Relaxed point defects in AlSb (Pm-3n)

Each is one defect in a periodic cell, named by the atoms that it adds and removes. Nearby atoms may have rearranged, and its site needn't be the most stable one. Unless it was free, the lattice is the bulk crystal's, which may come from another functional.

One Sb vacancy (Al24Sb23, charge -3), relaxed in r2SCAN+rVV10:
47
Lattice="7.5858 -7.5858 -7.5858 7.5858 7.5858 -7.5858 7.5858 -7.5858 7.5858" pbc="T T T"
Sb 15.112 -1.908 -11.336
Al 13.274 0.063 -11.302
Al 14.964 -3.783 -9.401
Sb 11.273 -0.117 -9.448
Al 19.185 -5.594 -7.602
Al 10.495 -5.372 -7.61
Sb 12.886 -3.799 -7.594
Sb 17.079 -3.797 -7.59
Al 10.524 -2.208 -7.571
Al 11.346 1.842 -7.607
Sb 9.463 3.78 -7.591
Al 8.458 -3.804 -5.974
Al 14.96 -3.814 -5.782
Sb 11.267 -7.475 -5.733
Sb 19.034 -7.497 -5.707
Sb 11.26 -0.053 -5.718
Al 7.569 3.777 -5.659
Al 13.272 -7.663 -3.886
Al 17.069 -7.535 -3.861
Sb 15.102 -1.915 -3.871
Al 13.273 0.066 -3.882
Sb 7.681 -5.66 -3.841
Sb 15.111 -5.689 -3.846
Sb 7.687 -1.926 -3.847
Sb 15.266 -9.522 -3.749
Al 9.484 -7.645 -3.73
Al 5.686 -0.078 -3.704
Al 9.481 0.067 -3.711
Sb 7.517 1.903 -3.727
Sb 11.453 -7.68 -1.889
Al 7.612 -3.787 -1.923
Al 15.155 -3.787 -1.938
Sb 3.663 0.048 -1.878
Sb 11.462 0.047 -1.88
Al 16.045 -11.39 -1.622
Sb 13.678 -11.384 -0.006
Al 11.603 -9.582 0.008
Al 11.413 -5.732 -0.023
Sb 5.666 -3.787 -0.006
Sb 9.519 -3.805 -0.005
Sb 13.276 -3.786 -0.005
Al 11.399 -1.859 0.014
Al 3.746 -1.846 0.011
Sb 11.469 -7.637 1.871
Al 7.611 -3.802 1.912
Al 9.482 -7.662 3.695
Sb 7.689 -5.67 3.831

One Sb vacancy (Al24Sb23, charge -1), relaxed in r2SCAN+rVV10:
47
Lattice="7.5858 -7.5858 -7.5858 7.5858 7.5858 -7.5858 7.5858 -7.5858 7.5858" pbc="T T T"
Al 13.297 -0.007 -11.409
Sb 15.096 -1.992 -11.277
Sb 11.351 0.153 -9.577
Al 14.981 -3.917 -9.405
Al 10.774 -2.043 -8.012
Al 19.102 -5.628 -7.653
Sb 12.906 -3.794 -7.589
Sb 17.057 -3.8 -7.593
Sb 9.468 3.776 -7.591
Al 11.369 1.875 -7.54
Al 10.756 -5.541 -7.175
Al 8.197 -4.22 -5.939
Sb 19.044 -7.572 -5.785
Al 14.985 -3.681 -5.777
Sb 11.25 -0.204 -5.812
Al 7.573 3.778 -5.667
Sb 11.334 -7.738 -5.608
Sb 7.693 -2.06 -3.965
Al 17.092 -7.4 -3.944
Sb 15.093 -5.605 -3.903
Al 13.283 0.085 -3.87
Sb 15.294 -9.377 -3.823
Al 13.292 -7.591 -3.784
Sb 7.707 -5.799 -3.767
Sb 15.136 -1.848 -3.81
Al 9.458 -0.045 -3.819
Sb 7.548 1.837 -3.786
Al 5.696 -0.101 -3.717
Al 9.505 -7.775 -3.642
Sb 11.394 0.067 -1.961
Al 7.622 -3.837 -1.939
Al 15.157 -3.788 -1.929
Sb 11.466 -7.61 -1.81
Sb 3.653 0.205 -1.786
Al 15.792 -10.967 -1.658
Al 3.758 -1.876 -0.058
Al 11.387 -1.886 -0.083
Sb 13.566 -11.386 -0.008
Sb 5.7 -3.778 -0.002
Sb 9.505 -3.814 -0.003
Sb 13.279 -3.783 -0.004
Al 11.52 -9.558 0.054
Al 11.411 -5.712 0.076
Al 7.625 -3.75 1.933
Sb 11.402 -7.669 1.951
Al 9.458 -7.546 3.798
Sb 7.689 -5.536 3.954

One Sb vacancy (Al24Sb23, charge -2, atomic moments summing to 0.4 μB), loosely relaxed in r2SCAN+rVV10:
47
Lattice="7.5858 -7.5858 -7.5858 7.5858 7.5858 -7.5858 7.5858 -7.5858 7.5858" pbc="T T T"
Sb 15.111 -1.942 -11.29
Al 13.293 0.034 -11.345
Sb 11.311 0.028 -9.502
Al 14.97 -3.861 -9.405
Al 10.616 -2.149 -7.791
Al 19.143 -5.615 -7.599
Sb 12.899 -3.797 -7.591
Sb 17.067 -3.801 -7.592
Al 11.358 1.86 -7.553
Sb 9.467 3.781 -7.595
Al 10.581 -5.425 -7.402
Al 8.339 -3.977 -5.968
Al 14.972 -3.737 -5.778
Sb 11.255 -0.15 -5.759
Sb 11.291 -7.605 -5.68
Sb 19.052 -7.567 -5.742
Al 7.575 3.803 -5.665
Al 13.292 -7.635 -3.853
Al 17.086 -7.477 -3.903
Sb 15.11 -5.654 -3.891
Sb 7.683 -1.979 -3.892
Al 13.278 0.068 -3.874
Sb 15.294 -9.465 -3.756
Sb 7.705 -5.719 -3.827
Sb 15.115 -1.89 -3.821
Al 9.464 0.018 -3.763
Sb 7.53 1.879 -3.777
Al 9.5 -7.701 -3.68
Al 5.69 -0.08 -3.72
Sb 11.482 -7.621 -1.856
Al 7.613 -3.819 -1.934
Al 15.154 -3.812 -1.933
Sb 11.423 0.083 -1.919
Sb 3.664 0.148 -1.84
Al 15.935 -11.22 -1.617
Al 11.393 -1.876 -0.056
Sb 13.613 -11.387 -0.004
Al 11.561 -9.569 0.004
Al 11.412 -5.722 0.041
Sb 5.685 -3.78 0.002
Sb 9.511 -3.81 -0.008
Sb 13.278 -3.785 -0.002
Al 3.753 -1.857 -0.039
Sb 11.423 -7.679 1.907
Al 7.623 -3.769 1.928
Al 9.463 -7.612 3.748
Sb 7.685 -5.616 3.882

One Al vacancy (Al23Sb24, charge -3), relaxed in r2SCAN+rVV10:
47
Lattice="7.5858 -7.5858 -7.5858 7.5858 7.5858 -7.5858 7.5858 -7.5858 7.5858" pbc="T T T"
Sb 15.265 -1.805 -11.496
Al 13.308 -0.011 -11.398
Al 15.162 -3.614 -9.572
Sb 11.378 -0.006 -9.481
Al 11.524 -5.718 -7.707
Al 18.95 -5.699 -7.6
Sb 9.516 -3.876 -7.622
Sb 17.103 -3.753 -7.639
Sb 13.311 -3.702 -7.614
Al 11.335 -1.898 -7.572
Al 11.369 1.943 -7.605
Sb 9.458 3.824 -7.508
Sb 18.919 -7.59 -5.69
Al 15.214 -3.838 -5.729
Sb 11.381 0.046 -5.699
Sb 11.209 -7.288 -5.621
Al 7.647 -4.005 -5.605
Al 7.461 3.792 -5.645
Sb 7.656 -1.93 -3.863
Sb 15.215 -1.898 -3.85
Sb 15.135 -9.478 -3.82
Al 13.163 -7.585 -3.821
Al 17.04 -7.584 -3.773
Sb 15.139 -5.691 -3.771
Al 5.747 -0.035 -3.82
Al 9.492 0.008 -3.783
Al 13.29 -0.023 -3.805
Sb 7.688 -5.809 -3.667
Sb 7.609 1.902 -3.732
Sb 11.275 -7.859 -1.962
Al 15.142 -11.332 -1.86
Al 7.459 -3.807 -1.94
Al 15.207 -3.752 -1.893
Sb 3.853 -0.201 -1.906
Sb 11.405 -0.056 -1.889
Al 11.39 -5.799 -0.259
Sb 9.454 -3.883 -0.08
Sb 13.233 -3.822 -0.074
Al 11.32 -1.948 0.018
Sb 13.311 -11.445 0.108
Al 11.498 -9.46 0.107
Sb 5.65 -3.71 0.091
Al 3.758 -1.785 0.271
Sb 11.394 -7.402 1.904
Al 7.626 -3.839 1.898
Al 9.524 -7.568 3.816
Sb 7.587 -5.692 3.857

One Al vacancy (Al23Sb24, charge -2, atomic moments summing to 0.5 μB), relaxed in r2SCAN+rVV10:
47
Lattice="7.5858 -7.5858 -7.5858 7.5858 7.5858 -7.5858 7.5858 -7.5858 7.5858" pbc="T T T"
Sb 15.315 -1.802 -11.399
Al 13.34 -0.032 -11.385
Al 15.08 -3.698 -9.575
Sb 11.399 -0.002 -9.48
Sb 17.048 -3.843 -7.677
Al 18.976 -5.701 -7.598
Sb 13.272 -3.697 -7.562
Al 11.304 -1.892 -7.574
Al 11.38 1.907 -7.585
Al 11.455 -5.674 -7.516
Sb 9.47 -3.86 -7.536
Sb 9.464 3.777 -7.531
Sb 18.974 -7.595 -5.695
Al 15.216 -3.793 -5.717
Sb 11.359 0.014 -5.687
Sb 11.305 -7.546 -5.606
Al 7.525 -3.905 -5.605
Al 7.504 3.869 -5.622
Sb 15.221 -9.493 -3.788
Al 13.292 -7.609 -3.801
Al 17.091 -7.566 -3.789
Sb 7.692 -5.8 -3.771
Sb 15.182 -5.68 -3.799
Sb 7.623 -1.92 -3.79
Sb 15.21 -1.898 -3.803
Al 5.726 -0.042 -3.805
Al 9.463 0.019 -3.783
Al 13.278 -0.028 -3.805
Sb 7.564 1.896 -3.797
Sb 11.325 -7.601 -1.976
Al 7.496 -3.884 -1.959
Al 15.189 -11.382 -1.873
Al 15.199 -3.787 -1.887
Sb 3.826 -0.013 -1.859
Sb 11.384 -0.021 -1.902
Al 11.358 -9.502 -0.088
Al 11.425 -5.698 -0.094
Sb 9.462 -3.861 -0.056
Sb 13.268 -11.369 0.003
Sb 5.675 -3.765 0.042
Sb 13.263 -3.742 -0.029
Al 11.316 -1.914 -0.006
Al 3.773 -1.886 0.112
Sb 11.39 -7.593 1.856
Al 7.617 -3.804 1.89
Al 9.499 -7.567 3.803
Sb 7.577 -5.696 3.803

One interstitial Sb atom (Al24Sb25, charge -1), relaxed in r2SCAN+rVV10:
49
Lattice="7.5858 -7.5858 -7.5858 7.5858 7.5858 -7.5858 7.5858 -7.5858 7.5858" pbc="T T T"
Al 13.285 0.055 -11.48
Sb 15.122 -1.906 -11.308
Sb 11.545 0.024 -9.451
Sb 10.117 -3.903 -9.369
Al 15.002 -3.768 -9.355
Al 11.293 -5.673 -7.782
Al 18.901 -5.809 -7.626
Sb 17.072 -3.818 -7.611
Al 11.39 1.929 -7.583
Sb 9.465 3.777 -7.588
Sb 8.902 -2.113 -7.438
Al 11.489 -1.752 -7.445
Sb 13.209 -3.821 -7.303
Sb 11.123 -7.448 -5.73
Al 7.677 -3.697 -5.691
Sb 18.812 -7.602 -5.638
Al 15.277 -3.853 -5.583
Sb 11.378 0.198 -5.568
Al 7.664 3.742 -5.585
Al 13.228 -7.568 -3.992
Sb 15.082 -9.509 -3.944
Al 5.692 -0.009 -3.864
Sb 7.641 -5.657 -3.809
Al 13.285 -0.052 -3.79
Sb 15.181 -5.747 -3.678
Sb 7.546 -1.892 -3.723
Sb 15.18 -1.95 -3.708
Al 9.491 -0.036 -3.688
Sb 7.582 1.885 -3.662
Al 17.048 -7.698 -3.606
Al 9.462 -7.62 -3.635
Al 15.087 -11.397 -2.022
Sb 11.542 -7.735 -1.907
Al 7.487 -3.798 -1.864
Sb 3.946 -0.158 -1.883
Al 15.069 -3.822 -1.804
Sb 11.448 -0.203 -1.847
Sb 9.5 -3.928 -0.102
Sb 13.34 -11.632 0.028
Al 11.508 -9.62 0.02
Al 11.415 -5.799 -0.029
Sb 5.68 -3.775 0.127
Al 11.342 -1.992 0.125
Al 3.765 -1.906 0.108
Sb 13.262 -3.861 0.199
Sb 11.304 -7.658 1.887
Al 7.68 -3.921 1.875
Sb 7.562 -5.798 3.752
Al 9.506 -7.641 3.907

One interstitial Sb atom (Al24Sb25, charge -3), loosely relaxed in r2SCAN+rVV10:
49
Lattice="7.5858 -7.5858 -7.5858 7.5858 7.5858 -7.5858 7.5858 -7.5858 7.5858" pbc="T T T"
Al 13.382 -0.016 -11.59
Sb 15.273 -1.908 -11.412
Sb 11.679 -0.037 -9.507
Al 15.077 -3.756 -9.443
Al 10.357 -6.112 -7.784
Sb 9.507 -3.565 -7.787
Sb 17.138 -3.664 -7.704
Sb 9.504 3.513 -7.74
Al 18.938 -5.654 -7.61
Al 11.649 -1.957 -7.604
Al 11.664 1.926 -7.634
Sb 13.233 -4.12 -7.525
Al 15.237 -3.813 -5.793
Sb 18.887 -7.556 -5.719
Al 7.774 -3.833 -5.728
Sb 11.411 0.01 -5.744
Al 7.737 3.757 -5.714
Sb 11.284 -7.392 -5.627
Al 13.402 -7.597 -3.976
Al 5.681 0.009 -4.027
Sb 15.299 -9.498 -3.904
Sb 7.605 -1.89 -3.874
Sb 7.631 -5.666 -3.765
Sb 15.277 -5.691 -3.812
Sb 15.069 -1.969 -3.84
Al 9.506 0.008 -3.816
Al 13.285 0.017 -3.806
Sb 7.601 1.899 -3.787
Al 17.171 -7.587 -3.661
Al 9.557 -7.555 -3.632
Sb 3.945 -0.236 -1.967
Al 15.027 -11.291 -1.919
Sb 11.657 -7.72 -1.925
Al 15.062 -3.795 -1.911
Al 7.432 -3.737 -1.872
Sb 11.408 0.009 -1.903
Sb 9.556 -3.908 -0.229
Sb 0.49 -0.042 -0.174
Al 11.573 -5.731 -0.087
Al 11.323 -1.892 -0.014
Sb 13.309 -3.671 0.119
Al 2.78 -1.534 0.081
Sb 13.297 -11.418 0.156
Al 11.504 -9.381 0.169
Sb 5.66 -3.5 0.155
Al 7.736 -3.89 1.793
Sb 11.144 -7.386 1.935
Sb 7.567 -5.649 3.834
Al 9.012 -7.67 4.872

Sb in place of one Al atom (Al53Sb55, charge +2), relaxed in r2SCAN+rVV10:
108
Lattice="0 -7.5858 -15.1716 -15.1716 0 7.5858 -7.5858 15.1716 0" pbc="T T T"
Sb -3.789 -0.004 -13.282
Al -7.575 3.718 -13.336
Sb -7.591 -5.675 -11.375
Sb -0.132 -5.608 -11.38
Sb -7.582 -1.889 -11.383
Al -9.495 -0.013 -11.384
Al -5.684 -0.002 -11.387
Sb -7.604 1.898 -11.379
Sb -7.714 5.609 -11.384
Al -13.297 7.591 -11.382
Al -9.568 7.584 -11.377
Al -7.578 -3.783 -9.485
Sb -11.379 0.005 -9.486
Sb -3.8 -0.006 -9.489
Al -15.168 3.794 -9.49
Sb -18.95 7.583 -9.481
Sb -11.416 7.582 -9.471
Al -7.577 3.722 -9.424
Al -11.388 -5.631 -7.657
Al -18.975 5.631 -7.653
Sb -13.273 -3.752 -7.63
Sb -9.473 -3.779 -7.582
Sb -5.687 -3.789 -7.588
Sb -1.906 -3.792 -7.573
Al -11.355 -1.871 -7.584
Al -3.8 -1.891 -7.584
Al -18.942 1.871 -7.602
Al -11.382 1.888 -7.587
Al -3.773 1.871 -7.584
Sb -17.059 3.777 -7.583
Sb -13.272 3.784 -7.595
Sb -9.49 3.79 -7.569
Al -11.387 5.685 -7.575
Al -11.387 9.481 -7.579
Sb -5.688 3.755 -7.549
Al -15.157 -3.721 -5.752
Sb -18.836 7.586 -5.764
Al -7.574 -3.782 -5.689
Sb -11.377 0.005 -5.68
Sb -3.788 -0.008 -5.684
Al -15.155 3.77 -5.696
Al -7.605 3.784 -5.663
Sb -11.366 7.584 -5.691
Al -7.603 11.379 -5.673
Sb -15.186 -1.899 -3.797
Sb -7.589 -1.896 -3.793
Sb -0.003 -1.895 -3.79
Al -17.08 0.008 -3.795
Al -13.265 0 -3.784
Al -9.481 0.002 -3.786
Al -5.693 -0.001 -3.794
Al -1.898 -0.001 -3.789
Sb -15.17 1.885 -3.79
Sb -7.588 1.892 -3.778
Sb -15.131 5.663 -3.801
Sb -7.587 5.684 -3.785
Sb -20.863 7.587 -3.79
Al -16.969 7.582 -3.797
Al -13.25 7.578 -3.793
Al -9.481 7.576 -3.789
Al -5.703 7.58 -3.791
Sb -15.127 9.495 -3.791
Sb -7.593 9.474 -3.801
Sb -11.375 0.005 -1.89
Sb -3.798 -0.001 -1.899
Al -15.158 3.778 -1.893
Al -7.592 3.789 -1.888
Sb -11.372 7.58 -1.893
Al -15.159 11.391 -1.896
Al -7.607 11.371 -1.918
Al -15.165 -3.721 -1.84
Sb -18.828 7.581 -1.821
Al -11.357 -1.873 0.011
Al -11.375 1.903 0.004
Al -3.805 1.897 -0.013
Sb -17.059 3.774 -0.002
Sb -13.27 3.793 -0.003
Sb -9.483 3.795 0.009
Sb -5.692 3.792 -0.002
Sb -1.905 3.79 -0.013
Al -11.375 5.688 0.002
Al -3.804 5.685 -0.003
Al -11.387 9.473 -0.001
Sb -5.687 11.338 -0.041
Sb -20.857 11.415 0.03
Sb -17.058 11.392 0
Sb -13.273 11.378 0.001
Sb -9.493 11.377 -0.014
Al -11.386 13.275 -0.01
Al -18.972 5.629 0.072
Al -18.971 9.538 0.065
Sb -11.381 0.014 1.911
Sb -3.822 0.002 1.884
Al -15.159 3.789 1.893
Al -7.585 3.798 1.895
Sb -18.951 7.588 1.896
Sb -11.382 7.584 1.895
Al -15.163 11.376 1.901
Al -13.287 0.001 3.792
Al -9.468 0.005 3.783
Sb -15.177 1.894 3.79
Sb -15.168 5.69 3.774
Al -17.051 7.584 3.796
Al -13.274 7.588 3.79
Sb -15.169 9.484 3.793
Sb -15.175 13.273 3.789
Al -15.194 3.799 5.663
Sb -18.962 7.569 5.672
